Relaxed crystal structures

LiZnNbO4 (Imma), relaxed in r2SCANh:
{"group": "Imma", "cell": {"a": 5.853, "b": 6.161, "c": 8.45}, "sites": [["Li", "4c", 0.25, 0.25, 0.25], ["Zn", "4e", 0, 0.25, 0.6417], ["Nb", "4a", 0, 0, 0], ["O", "8h", 0, 0.0065, 0.2262], ["O", "8i", 0.2261, 0.25, 1.0007]]}

NaLiMg(O2)2 (Imma), relaxed in r2SCANh:
{"group": "Imma", "cell": {"a": 7.181, "b": 7.388, "c": 5.554}, "sites": [["Li", "4c", 0.25, 0.25, 0.25], ["Mg", "4e", 0, 0.25, 0.6228], ["Na", "4a", 0, 0, 0], ["O", "8h", 0, 0.0511, 0.3828], ["O", "8i", 0.2008, 0.25, 0.8714]]}

LiZnTaO4 (Imma), relaxed in r2SCANh:
{"group": "Imma", "cell": {"a": 5.854, "b": 6.146, "c": 8.49}, "sites": [["Li", "4c", 0.25, 0.25, 0.25], ["Zn", "4e", 0, 0.25, 0.6436], ["Ta", "4a", 0, 0, 0], ["O", "8h", 0, 0.0074, 0.2262], ["O", "8i", 0.2256, 0.25, 0.0001]]}

LiZnTaO4 (P4322), relaxed in r2SCANh:
{"group": "P4_322", "cell": {"a": 6.064, "c": 8.363}, "sites": [["Li", "4a", 0, 0.2115, 0], ["Zn", "4c", 0.2567, 0.2567, 0.625], ["Ta", "4b", 0.5, 0.2169, 0], ["O", "8d", 0.0176, 0.2642, 0.2534], ["O", "8d", 0.2678, 0.4814, 0.0161]]}

LiGaTiO4 (Imma), relaxed in r2SCANh:
{"group": "Imma", "cell": {"a": 5.699, "b": 5.947, "c": 8.141}, "sites": [["Li", "4c", 0.25, 0.25, 0.25], ["Ga", "4e", 0, 0.25, 0.6376], ["Ti", "4a", 0, 0, 0], ["O", "8h", 0, 0.0009, 0.2324], ["O", "8i", 0.2337, 0.25, -0.0005]]}

LiMgNbO4 (Imma), relaxed in r2SCANh:
{"group": "Imma", "cell": {"a": 5.965, "b": 6.119, "c": 8.592}, "sites": [["Mg", "4c", 0.25, 0.25, 0.25], ["Li", "4e", 0, 0.25, 0.6438], ["Nb", "4a", 0, 0, 0], ["O", "8h", 0, 0.0205, 0.2245], ["O", "8i", 0.2215, 0.25, 1.0018]]}

LiAlTiO4 (Imma), relaxed in r2SCANh:
{"group": "Imma", "cell": {"a": 5.669, "b": 5.86, "c": 8.154}, "sites": [["Al", "4c", 0.25, 0.25, 0.25], ["Li", "4e", 0, 0.25, 0.632], ["Ti", "4a", 0, 0, 0], ["O", "8h", 0, 0.0336, 0.2374], ["O", "8i", 0.2289, 0.25, 0.0124]]}

LiAlTiO4 (Imma), relaxed in HSEsol:
{"group": "Imma", "cell": {"a": 5.644, "b": 5.827, "c": 8.113}, "sites": [["Al", "4c", 0.25, 0.25, 0.25], ["Li", "4e", 0, 0.25, 0.6322], ["Ti", "4a", 0, 0, 0], ["O", "8h", 0, 0.0332, 0.2371], ["O", "8i", 0.2282, 0.25, 0.012]]}

LiAlTiO4 (P4322), relaxed in r2SCANh:
{"group": "P4_322", "cell": {"a": 5.767, "c": 8.133}, "sites": [["Al", "4a", 0, 0.2402, 0], ["Li", "4c", 0.2501, 0.2501, 0.625], ["Ti", "4b", 0.5, 0.2347, 0], ["O", "8d", 0.0217, 0.2446, 0.2333], ["O", "8d", 0.245, 0.4689, 0.0103]]}

LiAlTiO4 (P212121), relaxed in r2SCANh:
{"group": "P2_12_12_1", "cell": {"a": 8.141, "b": 8.102, "c": 8.129}, "sites": [["Li", "4a", 0.6234, 0.6357, 0.6178], ["Li", "4a", 0.2529, 0.257, 0.2532], ["Al", "4a", 0.9944, 1.0006, 0.9921], ["Al", "4a", 0.1235, 0.3707, 0.8792], ["Ti", "4a", 0.8899, 0.1071, 0.371], ["Ti", "4a", 0.3657, 0.8966, 0.1244], ["O", "4a", 0.3897, 0.3933, 0.3902], ["O", "4a", 0.8684, 0.8709, 0.8596], ["O", "4a", 0.1133, 0.1235, 0.3892], ["O", "4a", 0.3908, 0.1141, 0.1286], ["O", "4a", 0.1213, 0.3849, 0.1066], ["O", "4a", 0.1175, 0.1383, 0.8687], ["O", "4a", 0.8619, 0.1151, 0.1289], ["O", "4a", 0.1293, 0.8724, 0.1132]]}

LiAlTiO4 (Pnma), relaxed in r2SCANh:
{"group": "Pnma", "cell": {"a": 9.555, "b": 5.636, "c": 4.745}, "sites": [["Li", "4c", 0.0972, 0.25, 0.4528], ["Al", "4a", 0, 0, 0], ["Ti", "4c", 0.2817, 0.25, 0.9761], ["O", "4c", 0.0877, 0.25, 0.8288], ["O", "4c", 0.423, 0.25, 0.2555], ["O", "8d", 0.163, 0.507, 0.2401]]}
